Relaxed structures from a DFT study of interstitial Al at the Lomer edge dislocation in Si (Fd-3m)

They can include metastable forms and reference structures, such as a clean host or a free molecule. Learned potentials proposed many of the starting structures, and made any amorphous part.

The defect in the dipole's cell (AlSi560, charge +1), relaxed in r2SCAN:
561
Lattice="19.118 -19.3038 -1.9265 19.1181 19.3038 1.9234 0 0 15.3992" pbc="T T T"
Si 19.206 -17.247 -0.002
Si 21.221 -15.864 -0.002
Si 17.399 -15.838 -0.002
Si 15.9 -11.674 -0.001
Si 19.633 -11.735 -0.003
Si 23.472 -11.731 -0.003
Si 12.127 -11.558 -0.003
Si 25.451 -10.368 -0.003
Si 10.196 -10.291 -0.002
Si 14.051 -10.294 -0.003
Si 17.789 -10.314 -0.002
Si 21.556 -10.341 -0.003
Si 8.275 -6.473 -0.001
Si 12.116 -6.472 -0.002
Si 15.826 -6.31 -0.002
Si 19.53 -6.19 -0.003
Si 23.397 -6.162 -0.003
Si 31.297 -6.053 -0.003
Si 27.362 -6.047 -0.003
Si 10.195 -5.238 -0.002
Si 6.493 -5.023 -0.001
Si 13.898 -5.022 -0.002
Si 17.576 -4.813 -0.003
Si 21.395 -4.801 -0.003
Si 25.3 -4.747 -0.003
Si 33.348 -4.741 -0.003
Si 29.333 -4.602 -0.003
Si 9 -1.247 -0.002
Si 11.379 -1.247 -0.002
Si 28.513 -1.19 -0.006
Si 5.414 -0.765 -0.001
Si 14.954 -0.766 -0.003
Si 1.547 -0.708 -0.001
Si 18.795 -0.71 -0.002
Si 22.607 -0.657 -0.003
Si 35.914 -0.665 -0.003
Si 31.966 -0.543 -0.003
Al 26.248 -0.426 -0.004
Si 18.858 -18.591 1.923
Si 17.587 -14.482 1.923
Si 21.4 -14.494 1.923
Si 19.538 -13.103 1.923
Si 23.399 -13.133 1.922
Si 15.84 -12.982 1.927
Si 10.196 -9.011 1.923
Si 14.051 -9.01 1.922
Si 17.787 -8.979 1.923
Si 21.555 -8.949 1.922
Si 25.451 -8.933 1.922
Si 29.318 -8.931 1.923
Si 8.265 -7.747 1.923
Si 12.128 -7.747 1.923
Si 15.894 -7.622 1.923
Si 19.63 -7.556 1.922
Si 23.475 -7.564 1.922
Si 27.381 -7.488 1.925
Si 10.194 -3.993 1.923
Si 6.585 -3.723 1.924
Si 13.803 -3.723 1.923
Si 17.382 -3.459 1.923
Si 21.211 -3.43 1.92
Si 25.168 -3.32 1.895
Si 33.482 -3.347 1.924
Si 8.505 -2.479 1.924
Si 11.882 -2.478 1.923
Si 4.991 -2.098 1.924
Si 15.395 -2.095 1.922
Si 19.187 -2.046 1.922
Si 23.041 -1.996 1.915
Si 35.582 -2.018 1.922
Si 31.592 -1.896 1.933
Si 7.94 1.896 1.923
Si 12.439 1.896 1.924
Si 3.942 2.022 1.924
Si 16.433 2.026 1.925
Si 20.279 2.067 1.93
Si 34.531 2.104 1.922
Si 27.616 2.441 1.941
Si 10.19 3.112 1.924
Si 6.046 3.344 1.923
Si 14.331 3.346 1.924
Si 18.268 3.447 1.926
Si 22.052 3.518 1.945
Si 25.702 3.715 1.917
Si 32.951 3.745 1.931
Si 29.298 3.98 1.916
Si 8.259 7.484 1.923
Si 12.131 7.483 1.924
Si 16.037 7.571 1.924
Si 19.872 7.575 1.926
Si 23.614 7.625 1.922
Si 27.382 7.749 1.922
Si 10.196 8.926 1.923
Si 14.059 8.932 1.924
Si 17.95 8.965 1.924
Si 21.724 8.986 1.922
Si 25.458 9.011 1.922
Si 23.684 12.994 1.922
Si 16.12 13.136 1.924
Si 19.983 13.109 1.923
Si 18.12 14.498 1.923
Si 21.933 14.488 1.923
Si 29.384 -3.184 1.969
Si 27.161 -1.973 1.99
Si 24.022 2.181 1.983
Si 31.026 2.512 1.956
Si 19.207 -17.247 3.848
Si 21.222 -15.864 3.847
Si 17.4 -15.837 3.848
Si 19.634 -11.735 3.847
Si 23.472 -11.73 3.847
Si 12.125 -11.56 3.845
Si 25.451 -10.367 3.848
Si 10.197 -10.291 3.848
Si 14.05 -10.296 3.846
Si 17.79 -10.312 3.849
Si 21.556 -10.34 3.847
Si 8.276 -6.473 3.848
Si 12.116 -6.473 3.848
Si 15.825 -6.311 3.848
Si 19.532 -6.188 3.846
Si 23.404 -6.152 3.839
Si 10.196 -5.238 3.848
Si 6.494 -5.023 3.849
Si 13.898 -5.023 3.848
Si 17.576 -4.815 3.848
Si 21.396 -4.798 3.846
Si 25.302 -4.721 3.842
Si 9.003 -1.245 3.848
Si 11.384 -1.246 3.849
Si 5.415 -0.765 3.849
Si 14.97 -0.764 3.848
Si 1.548 -0.709 3.849
Si 18.839 -0.706 3.849
Si 35.916 -0.666 3.847
Si 26.674 -0.534 3.846
Si 7.548 0.546 3.849
Si 12.836 0.546 3.848
Si 3.609 0.669 3.849
Si 16.775 0.672 3.848
Si 20.644 0.718 3.849
Si 24.513 0.778 3.846
Si 34.113 0.772 3.849
Si 10.192 4.573 3.849
Si 6.171 4.742 3.848
Si 14.212 4.743 3.85
Si 25.614 5.021 3.845
Si 29.306 5.233 3.843
Si 8.232 6.037 3.849
Si 12.152 6.037 3.849
Si 23.681 6.309 3.845
Si 27.392 6.476 3.848
Si 31.232 6.467 3.842
Si 21.727 10.321 3.848
Si 25.459 10.294 3.847
Si 14.066 10.364 3.849
Si 17.957 10.352 3.85
Si 16.041 11.736 3.85
Si 19.883 11.743 3.848
Si 23.616 11.682 3.847
Si 22.123 15.844 3.848
Si 18.302 15.867 3.849
Si 20.316 17.253 3.848
Si 15.902 -11.672 3.851
Si 31.306 -6.067 3.864
Si 27.357 -6.042 3.85
Si 33.348 -4.743 3.851
Si 29.35 -4.631 3.884
Si 22.711 -0.659 3.85
Si 31.983 -0.544 3.854
Si 28.146 1.237 3.866
Si 30.526 1.243 3.855
Si 18.102 4.815 3.852
Si 21.9 4.85 3.87
Si 33.031 5.038 3.856
Si 16.103 6.171 3.85
Si 19.954 6.219 3.858
Si 12.141 11.809 3.853
Si 18.857 -18.591 5.773
Si 17.588 -14.48 5.773
Si 21.4 -14.494 5.772
Si 19.54 -13.101 5.773
Si 23.399 -13.133 5.772
Si 15.835 -12.988 5.773
Si 10.197 -9.012 5.773
Si 14.049 -9.013 5.773
Si 17.789 -8.976 5.772
Si 21.557 -8.945 5.769
Si 25.45 -8.933 5.773
Si 29.315 -8.928 5.773
Si 8.265 -7.747 5.773
Si 12.128 -7.747 5.773
Si 15.893 -7.624 5.773
Si 19.632 -7.553 5.771
Si 23.477 -7.558 5.768
Si 27.375 -7.486 5.775
Si 10.195 -3.993 5.773
Si 6.586 -3.722 5.774
Si 13.805 -3.722 5.773
Si 17.385 -3.458 5.772
Si 21.213 -3.43 5.772
Si 25.162 -3.335 5.772
Si 33.474 -3.343 5.774
Si 29.328 -3.119 5.771
Si 8.507 -2.478 5.773
Si 11.883 -2.478 5.773
Si 4.991 -2.098 5.774
Si 15.398 -2.096 5.772
Si 19.193 -2.05 5.772
Si 23.054 -2.016 5.772
Si 35.578 -2.019 5.772
Si 27.062 -1.901 5.771
Si 31.579 -1.897 5.774
Si 7.941 1.896 5.773
Si 12.445 1.896 5.773
Si 3.943 2.022 5.774
Si 16.445 2.024 5.773
Si 20.302 2.059 5.774
Si 24.1 2.107 5.775
Si 34.533 2.104 5.773
Si 27.627 2.48 5.779
Si 31.012 2.484 5.777
Si 10.192 3.111 5.773
Si 6.047 3.344 5.773
Si 14.339 3.344 5.773
Si 18.284 3.44 5.773
Si 22.108 3.468 5.774
Si 25.704 3.722 5.771
Si 32.936 3.726 5.773
Si 29.318 3.992 5.771
Si 8.258 7.484 5.774
Si 12.131 7.483 5.774
Si 16.037 7.571 5.775
Si 19.871 7.578 5.78
Si 23.617 7.623 5.771
Si 27.383 7.749 5.773
Si 10.195 8.925 5.775
Si 14.059 8.932 5.776
Si 17.949 8.966 5.777
Si 21.726 8.985 5.772
Si 25.459 9.012 5.772
Si 23.685 12.994 5.772
Si 16.121 13.138 5.774
Si 19.983 13.109 5.773
Si 18.12 14.498 5.774
Si 21.934 14.489 5.773
Si 19.207 -17.247 7.697
Si 21.222 -15.864 7.697
Si 17.4 -15.837 7.696
Si 15.902 -11.671 7.694
Si 19.636 -11.732 7.697
Si 23.471 -11.731 7.697
Si 12.126 -11.56 7.7
Si 25.449 -10.369 7.697
Si 10.197 -10.292 7.698
Si 14.051 -10.296 7.699
Si 17.791 -10.311 7.696
Si 21.559 -10.335 7.696
Si 8.276 -6.473 7.698
Si 12.116 -6.472 7.698
Si 15.825 -6.31 7.697
Si 19.531 -6.189 7.697
Si 23.398 -6.16 7.696
Si 27.354 -6.033 7.697
Si 31.285 -6.04 7.697
Si 10.195 -5.238 7.698
Si 6.494 -5.023 7.698
Si 13.898 -5.023 7.698
Si 17.576 -4.814 7.697
Si 21.395 -4.801 7.697
Si 25.292 -4.738 7.696
Si 33.344 -4.741 7.697
Si 29.32 -4.575 7.697
Si 9.004 -1.245 7.698
Si 11.385 -1.245 7.698
Si 5.415 -0.765 7.699
Si 14.973 -0.764 7.697
Si 1.547 -0.708 7.699
Si 18.844 -0.707 7.697
Si 22.719 -0.661 7.697
Si 35.913 -0.666 7.696
Si 26.668 -0.541 7.696
Si 31.973 -0.544 7.697
Si 7.548 0.545 7.698
Si 12.839 0.546 7.698
Si 3.609 0.669 7.699
Si 16.779 0.67 7.697
Si 20.653 0.714 7.697
Si 24.528 0.769 7.697
Si 34.107 0.769 7.696
Si 28.132 1.242 7.696
Si 30.514 1.244 7.697
Si 10.193 4.572 7.698
Si 6.172 4.742 7.698
Si 14.216 4.741 7.698
Si 18.109 4.81 7.697
Si 21.925 4.824 7.697
Si 25.611 5.025 7.696
Si 33.025 5.029 7.696
Si 29.317 5.24 7.696
Si 8.233 6.036 7.698
Si 12.154 6.035 7.698
Si 16.109 6.166 7.697
Si 19.971 6.202 7.697
Si 23.682 6.311 7.697
Si 27.395 6.472 7.696
Si 31.238 6.473 7.696
Si 21.729 10.32 7.697
Si 25.459 10.295 7.697
Si 14.069 10.359 7.705
Si 17.955 10.356 7.698
Si 16.039 11.738 7.7
Si 19.884 11.742 7.698
Si 23.616 11.683 7.697
Si 12.146 11.802 7.71
Si 22.123 15.844 7.698
Si 18.3 15.868 7.698
Si 20.315 17.252 7.698
Si 18.858 -18.591 9.622
Si 17.587 -14.481 9.621
Si 21.4 -14.494 9.622
Si 19.539 -13.101 9.621
Si 23.399 -13.133 9.622
Si 15.84 -12.981 9.618
Si 10.196 -9.012 9.623
Si 14.051 -9.01 9.623
Si 17.787 -8.978 9.623
Si 21.557 -8.945 9.624
Si 25.45 -8.933 9.62
Si 29.316 -8.928 9.62
Si 8.265 -7.747 9.623
Si 12.128 -7.747 9.622
Si 15.895 -7.622 9.622
Si 19.631 -7.555 9.622
Si 23.477 -7.558 9.625
Si 27.375 -7.486 9.618
Si 10.195 -3.993 9.623
Si 6.586 -3.722 9.623
Si 13.805 -3.722 9.622
Si 17.385 -3.458 9.621
Si 21.213 -3.43 9.622
Si 25.162 -3.335 9.62
Si 33.474 -3.343 9.621
Si 29.328 -3.118 9.622
Si 8.507 -2.478 9.622
Si 11.883 -2.478 9.623
Si 4.991 -2.098 9.624
Si 15.398 -2.096 9.622
Si 19.193 -2.05 9.622
Si 23.053 -2.015 9.621
Si 35.578 -2.019 9.621
Si 27.061 -1.901 9.621
Si 31.579 -1.897 9.619
Si 7.941 1.895 9.623
Si 12.445 1.896 9.622
Si 3.943 2.022 9.623
Si 16.445 2.024 9.621
Si 20.301 2.059 9.619
Si 24.1 2.107 9.618
Si 34.533 2.104 9.619
Si 27.627 2.48 9.613
Si 31.012 2.483 9.617
Si 10.192 3.111 9.623
Si 6.047 3.344 9.623
Si 14.339 3.344 9.622
Si 18.284 3.441 9.621
Si 22.108 3.468 9.62
Si 25.704 3.722 9.622
Si 32.935 3.726 9.619
Si 29.318 3.992 9.621
Si 8.258 7.484 9.623
Si 12.131 7.482 9.622
Si 16.041 7.566 9.621
Si 19.872 7.577 9.615
Si 23.618 7.623 9.623
Si 27.383 7.749 9.62
Si 10.194 8.925 9.623
Si 14.065 8.923 9.622
Si 17.95 8.965 9.619
Si 21.727 8.985 9.622
Si 25.459 9.011 9.621
Si 23.684 12.994 9.622
Si 16.117 13.139 9.624
Si 19.982 13.109 9.623
Si 18.118 14.498 9.623
Si 21.933 14.489 9.623
Si 19.206 -17.247 11.547
Si 21.221 -15.864 11.547
Si 17.399 -15.837 11.546
Si 15.9 -11.674 11.547
Si 19.633 -11.735 11.547
Si 23.471 -11.73 11.546
Si 12.127 -11.558 11.548
Si 25.451 -10.367 11.546
Si 10.196 -10.291 11.548
Si 14.051 -10.294 11.548
Si 17.789 -10.313 11.547
Si 21.556 -10.34 11.546
Si 8.276 -6.473 11.548
Si 12.116 -6.472 11.547
Si 15.826 -6.31 11.547
Si 19.532 -6.189 11.548
Si 31.306 -6.067 11.53
Si 27.357 -6.041 11.543
Si 10.196 -5.238 11.547
Si 6.493 -5.023 11.548
Si 13.898 -5.023 11.547
Si 17.577 -4.814 11.546
Si 21.396 -4.799 11.548
Si 33.349 -4.744 11.542
Si 29.349 -4.63 11.509
Si 9.003 -1.245 11.547
Si 11.384 -1.245 11.548
Si 5.415 -0.765 11.548
Si 14.97 -0.764 11.546
Si 1.548 -0.709 11.548
Si 18.839 -0.706 11.546
Si 22.71 -0.659 11.543
Si 35.916 -0.666 11.545
Si 26.672 -0.533 11.545
Si 31.983 -0.544 11.539
Si 7.548 0.546 11.548
Si 12.836 0.547 11.547
Si 3.609 0.669 11.549
Si 16.775 0.672 11.546
Si 20.644 0.718 11.545
Si 24.513 0.778 11.548
Si 34.113 0.772 11.543
Si 28.146 1.237 11.526
Si 30.526 1.243 11.539
Si 10.192 4.573 11.547
Si 6.171 4.742 11.548
Si 14.212 4.742 11.546
Si 18.103 4.813 11.544
Si 21.9 4.85 11.524
Si 25.615 5.021 11.548
Si 33.031 5.038 11.536
Si 29.306 5.233 11.549
Si 8.232 6.037 11.547
Si 12.152 6.036 11.547
Si 16.104 6.169 11.547
Si 19.954 6.218 11.538
Si 23.681 6.309 11.549
Si 27.392 6.476 11.545
Si 21.727 10.321 11.546
Si 25.459 10.294 11.546
Si 14.069 10.358 11.541
Si 17.958 10.352 11.546
Si 16.041 11.735 11.546
Si 19.883 11.743 11.547
Si 23.616 11.682 11.546
Si 12.147 11.802 11.536
Si 22.123 15.844 11.547
Si 18.3 15.868 11.547
Si 20.315 17.252 11.547
Si 23.404 -6.152 11.554
Si 25.302 -4.721 11.55
Si 31.232 6.467 11.55
Si 29.384 -3.183 13.425
Si 27.159 -1.972 13.401
Si 24.022 2.181 13.411
Si 31.026 2.512 13.438
Si 22.053 3.517 13.45
Si 18.857 -18.59 13.472
Si 17.586 -14.482 13.472
Si 21.399 -14.494 13.472
Si 19.538 -13.103 13.472
Si 23.399 -13.133 13.471
Si 15.836 -12.985 13.472
Si 10.196 -9.011 13.472
Si 14.051 -9.01 13.472
Si 17.787 -8.979 13.472
Si 21.555 -8.949 13.471
Si 25.451 -8.933 13.471
Si 29.318 -8.931 13.47
Si 8.264 -7.747 13.473
Si 12.128 -7.746 13.472
Si 15.895 -7.622 13.472
Si 19.63 -7.556 13.472
Si 23.475 -7.564 13.471
Si 27.381 -7.488 13.468
Si 10.194 -3.993 13.472
Si 6.585 -3.723 13.473
Si 13.803 -3.723 13.472
Si 17.383 -3.459 13.471
Si 21.211 -3.43 13.473
Si 25.166 -3.32 13.497
Si 33.483 -3.348 13.47
Si 8.505 -2.479 13.472
Si 11.882 -2.478 13.473
Si 4.99 -2.098 13.473
Si 15.395 -2.095 13.472
Si 19.187 -2.046 13.473
Si 23.04 -1.995 13.478
Si 35.582 -2.018 13.471
Si 31.593 -1.896 13.46
Si 7.94 1.896 13.473
Si 12.439 1.896 13.472
Si 3.942 2.022 13.473
Si 16.433 2.026 13.47
Si 20.279 2.066 13.465
Si 34.531 2.104 13.469
Si 27.616 2.441 13.451
Si 10.19 3.112 13.472
Si 6.046 3.344 13.473
Si 14.331 3.346 13.472
Si 18.269 3.446 13.47
Si 25.702 3.715 13.476
Si 32.951 3.745 13.461
Si 29.299 3.981 13.476
Si 8.258 7.484 13.472
Si 12.131 7.483 13.472
Si 16.037 7.571 13.472
Si 19.872 7.575 13.469
Si 23.614 7.625 13.471
Si 27.382 7.749 13.471
Si 10.195 8.925 13.471
Si 14.059 8.932 13.471
Si 17.95 8.965 13.472
Si 21.724 8.986 13.472
Si 25.458 9.011 13.472
Si 23.685 12.994 13.471
Si 16.121 13.136 13.472
Si 19.983 13.109 13.472
Si 18.12 14.498 13.472
Si 21.933 14.488 13.472
Si 7.547 0.546 15.398
Si 12.827 0.547 15.397
Si 3.608 0.67 15.398
Si 16.75 0.675 15.397
Si 20.58 0.726 15.397
Si 34.109 0.772 15.396
Si 24.229 0.961 15.396
Si 28.207 1.253 15.395
Si 30.603 1.323 15.396
Si 10.192 4.573 15.397
Si 6.171 4.742 15.398
Si 14.212 4.742 15.398
Si 18.102 4.814 15.397
Si 21.906 4.845 15.397
Si 25.61 5.024 15.396
Si 33.026 5.033 15.396
Si 29.309 5.234 15.396
Si 8.232 6.037 15.397
Si 12.152 6.037 15.397
Si 16.103 6.171 15.397
Si 19.957 6.215 15.397
Si 23.679 6.312 15.396
Si 27.392 6.475 15.396
Si 31.233 6.469 15.396
Si 21.727 10.321 15.397
Si 25.459 10.295 15.396
Si 14.066 10.364 15.397
Si 17.957 10.352 15.398
Si 16.041 11.736 15.397
Si 19.882 11.743 15.397
Si 23.616 11.682 15.396
Si 12.141 11.809 15.393
Si 22.123 15.844 15.397
Si 18.302 15.867 15.397
Si 20.316 17.252 15.397
